Relaxed structures from a DFT study of MeSH adsorbed on bare β-Mo2N(001)

They can include metastable forms and reference structures, such as a clean host or a free molecule. Learned potentials proposed many of the starting structures, and made any amorphous part.

A slab (CH4Mo64N32S), relaxed in rev-vdW-DF2 with the first 48 atoms held:
102
Lattice="12.0456 0 0 0 12.0456 0 0 0 27.0702" pbc="T T F"
Mo 3.012 0 5.013
Mo 9.034 0 5.013
Mo 0 3.012 5.013
Mo 6.023 3.012 5.013
Mo 3.012 6.023 5.013
Mo 9.034 6.023 5.013
Mo 0 9.034 5.013
Mo 6.023 9.034 5.013
N 4.517 1.506 5.124
N 10.54 1.506 5.124
N 1.506 4.517 5.124
N 7.529 4.517 5.124
N 4.517 7.529 5.124
N 10.54 7.529 5.124
N 1.506 10.54 5.124
N 7.529 10.54 5.124
Mo 0 0 5.235
Mo 6.023 0 5.235
Mo 3.012 3.012 5.235
Mo 9.034 3.012 5.235
Mo 0 6.023 5.235
Mo 6.023 6.023 5.235
Mo 3.012 9.034 5.235
Mo 9.034 9.034 5.235
Mo 1.506 1.506 6.993
Mo 7.529 1.506 6.993
Mo 4.517 4.517 6.993
Mo 10.54 4.517 6.993
Mo 1.506 7.529 6.993
Mo 7.529 7.529 6.993
Mo 4.517 10.54 6.993
Mo 10.54 10.54 6.993
N 3.012 0 7.103
N 9.034 0 7.103
N 0 3.012 7.103
N 6.023 3.012 7.103
N 3.012 6.023 7.103
N 9.034 6.023 7.103
N 0 9.034 7.103
N 6.023 9.034 7.103
Mo 4.517 1.506 7.215
Mo 10.54 1.506 7.215
Mo 1.506 4.517 7.215
Mo 7.529 4.517 7.215
Mo 4.517 7.529 7.215
Mo 10.54 7.529 7.215
Mo 1.506 10.54 7.215
Mo 7.529 10.54 7.215
N 1.504 1.512 9.107
N 7.527 1.499 9.108
N 4.519 4.518 9.101
N 10.546 4.515 9.107
N 1.507 7.53 9.101
N 7.529 7.522 9.09
N 4.511 10.54 9.09
N 10.533 10.539 9.108
Mo 12.037 0.007 9.208
Mo 3.012 3.024 9.209
Mo 9.041 3.003 9.208
Mo 0.013 6.023 9.209
Mo 6.022 6.03 9.194
Mo 3.018 9.033 9.193
Mo 9.019 9.029 9.216
Mo 6.017 12.03 9.216
Mo 3.012 0 9.321
Mo 9.047 0.013 9.324
Mo 6.024 3.008 9.327
Mo 12.044 3.01 9.33
Mo 2.984 5.995 9.278
Mo 9.034 6.023 9.321
Mo 6.033 9.045 9.279
Mo 12.042 9.035 9.327
Mo 4.515 1.512 11.019
Mo 10.534 1.5 11.013
Mo 1.508 4.52 11.03
Mo 7.528 4.508 11.016
Mo 10.546 7.527 11.019
Mo 1.497 10.54 11.016
Mo 7.49 10.501 11.045
Mo 1.512 1.479 11.099
Mo 7.544 1.549 11.102
Mo 4.473 4.508 11.099
Mo 10.513 4.524 11.098
Mo 1.496 7.484 11.099
Mo 4.561 7.573 11.067
Mo 7.492 7.623 11.12
Mo 4.612 10.504 11.12
Mo 10.583 10.556 11.102
N 6.055 5.973 11.31
N 2.961 9.067 11.31
N 12.044 0.02 11.404
N 6.036 0.065 11.356
N 2.99 2.989 11.39
N 9.054 3.01 11.404
N 12.024 6.001 11.389
H 3.056 6.068 11.373
N 9.099 9.048 11.356
S 5.977 8.989 12.664
C 5.894 8.911 14.517
H 6.151 7.89 14.824
H 4.871 9.162 14.821
H 6.61 9.632 14.928

A slab (CH4Mo64N32S), relaxed in vdW-DF2 with the first 48 atoms held:
102
Lattice="12.3616 0 0 0 12.3616 0 0 0 27.7803" pbc="T T F"
Mo 3.091 0 5.144
Mo 9.271 0 5.144
Mo 0 3.091 5.144
Mo 6.181 3.091 5.144
Mo 3.091 6.181 5.144
Mo 9.271 6.181 5.144
Mo 0 9.271 5.144
Mo 6.181 9.271 5.144
N 4.635 1.545 5.259
N 10.817 1.545 5.259
N 1.545 4.635 5.259
N 7.726 4.635 5.259
N 4.635 7.726 5.259
N 10.817 7.726 5.259
N 1.545 10.817 5.259
N 7.726 10.817 5.259
Mo 0 0 5.372
Mo 6.181 0 5.372
Mo 3.091 3.091 5.372
Mo 9.271 3.091 5.372
Mo 0 6.181 5.372
Mo 6.181 6.181 5.372
Mo 3.091 9.271 5.372
Mo 9.271 9.271 5.372
Mo 1.545 1.545 7.177
Mo 7.726 1.545 7.177
Mo 4.635 4.635 7.177
Mo 10.817 4.635 7.177
Mo 1.545 7.726 7.177
Mo 7.726 7.726 7.177
Mo 4.635 10.817 7.177
Mo 10.817 10.817 7.177
N 3.091 0 7.29
N 9.271 0 7.29
N 0 3.091 7.29
N 6.181 3.091 7.29
N 3.091 6.181 7.29
N 9.271 6.181 7.29
N 0 9.271 7.29
N 6.181 9.271 7.29
Mo 4.635 1.545 7.404
Mo 10.817 1.545 7.404
Mo 1.545 4.635 7.404
Mo 7.726 4.635 7.404
Mo 4.635 7.726 7.404
Mo 10.817 7.726 7.404
Mo 1.545 10.817 7.404
Mo 7.726 10.817 7.404
N 4.639 4.637 9.345
N 1.546 7.73 9.345
N 7.726 7.711 9.339
N 4.62 10.816 9.339
N 7.721 1.534 9.37
N 1.548 1.553 9.367
N 10.824 4.639 9.367
Mo 6.174 6.186 9.41
Mo 3.095 9.264 9.41
N 10.805 10.812 9.37
Mo 12.357 0.011 9.461
Mo 3.096 3.106 9.464
Mo 9.282 3.085 9.461
Mo 3.037 6.128 9.547
Mo 0.015 6.187 9.464
Mo 9.251 9.253 9.479
Mo 6.163 12.342 9.48
Mo 9.289 0.018 9.618
Mo 6.184 3.087 9.614
Mo 12.357 3.086 9.624
Mo 9.266 6.189 9.618
Mo 6.204 9.294 9.551
Mo 12.358 9.275 9.613
Mo 3.099 12.357 9.618
Mo 10.812 1.541 11.321
Mo 4.643 1.553 11.329
Mo 1.533 4.624 11.332
Mo 7.707 4.638 11.319
Mo 10.824 7.733 11.329
Mo 1.548 10.798 11.319
Mo 7.732 10.823 11.324
Mo 1.553 1.5 11.412
Mo 7.752 1.617 11.415
Mo 4.556 4.605 11.4
Mo 10.772 4.643 11.412
Mo 1.514 7.646 11.4
Mo 4.684 7.775 11.355
Mo 7.7 7.881 11.43
Mo 4.791 10.791 11.431
Mo 10.888 10.842 11.415
N 6.221 6.129 11.556
N 3.039 9.311 11.556
N 0.004 0.025 11.722
N 6.225 0.08 11.683
N 3.054 3.052 11.706
N 9.296 3.094 11.722
N 12.323 6.144 11.706
H 3.185 6.276 11.679
N 9.351 9.315 11.683
S 6.027 9.12 13.122
C 5.748 8.845 14.969
H 5.976 7.805 15.191
H 4.705 9.067 15.185
H 6.408 9.513 15.519

A slab (CH4Mo64N32S), relaxed in RPBE with the first 48 atoms held:
102
Lattice="12.137 0 0 0 12.137 0 0 0 27.2754" pbc="T T F"
Mo 3.035 0 5.051
Mo 9.103 0 5.051
Mo 0 3.035 5.051
Mo 6.068 3.035 5.051
Mo 3.035 6.068 5.051
Mo 9.103 6.068 5.051
Mo 0 9.103 5.051
Mo 6.068 9.103 5.051
N 4.551 1.517 5.163
N 10.62 1.517 5.163
N 1.517 4.551 5.163
N 7.586 4.551 5.163
N 4.551 7.586 5.163
N 10.62 7.586 5.163
N 1.517 10.62 5.163
N 7.586 10.62 5.163
Mo 0 0 5.274
Mo 6.068 0 5.274
Mo 3.035 3.035 5.274
Mo 9.103 3.035 5.274
Mo 0 6.068 5.274
Mo 6.068 6.068 5.274
Mo 3.035 9.103 5.274
Mo 9.103 9.103 5.274
Mo 1.517 1.517 7.046
Mo 7.586 1.517 7.046
Mo 4.551 4.551 7.046
Mo 10.62 4.551 7.046
Mo 1.517 7.586 7.046
Mo 7.586 7.586 7.046
Mo 4.551 10.62 7.046
Mo 10.62 10.62 7.046
N 3.035 0 7.157
N 9.103 0 7.157
N 0 3.035 7.157
N 6.068 3.035 7.157
N 3.035 6.068 7.157
N 9.103 6.068 7.157
N 0 9.103 7.157
N 6.068 9.103 7.157
Mo 4.551 1.517 7.269
Mo 10.62 1.517 7.269
Mo 1.517 4.551 7.269
Mo 7.586 4.551 7.269
Mo 4.551 7.586 7.269
Mo 10.62 7.586 7.269
Mo 1.517 10.62 7.269
Mo 7.586 10.62 7.269
N 1.516 1.524 9.18
N 7.585 1.51 9.182
N 10.626 4.55 9.18
N 4.552 4.552 9.173
N 1.517 7.587 9.173
N 7.585 7.58 9.164
N 4.546 10.619 9.164
N 10.613 10.619 9.182
Mo 12.127 0.01 9.293
Mo 3.034 3.048 9.296
Mo 9.112 3.024 9.293
Mo 3.004 6.039 9.348
Mo 0.014 6.068 9.296
Mo 6.068 6.075 9.282
Mo 3.041 9.103 9.282
Mo 9.086 9.095 9.304
Mo 6.061 12.121 9.304
Mo 9.115 0.012 9.401
Mo 6.07 3.031 9.401
Mo 12.133 3.03 9.406
Mo 9.1 6.072 9.398
Mo 6.082 9.116 9.357
Mo 12.134 9.104 9.401
Mo 3.037 12.134 9.398
Mo 4.55 1.523 11.101
Mo 10.614 1.512 11.095
Mo 7.583 4.544 11.098
Mo 1.522 4.556 11.112
Mo 10.626 7.584 11.101
Mo 1.51 10.617 11.098
Mo 7.55 10.584 11.124
Mo 1.524 1.487 11.177
Mo 7.6 1.565 11.18
Mo 4.499 4.545 11.176
Mo 10.589 4.558 11.177
Mo 1.51 7.534 11.176
Mo 4.598 7.632 11.156
Mo 7.547 7.689 11.203
Mo 4.655 10.581 11.204
Mo 10.668 10.635 11.18
N 6.104 6.014 11.413
N 2.979 9.138 11.413
N 12.135 0.02 11.51
N 6.084 0.068 11.462
N 3.011 3.009 11.496
N 9.122 3.032 11.51
N 12.112 6.045 11.496
H 3.079 6.113 11.452
N 9.17 9.119 11.462
S 5.998 9.034 12.802
C 5.898 8.941 14.671
H 6.174 7.926 14.978
H 4.868 9.166 14.969
H 6.593 9.675 15.095
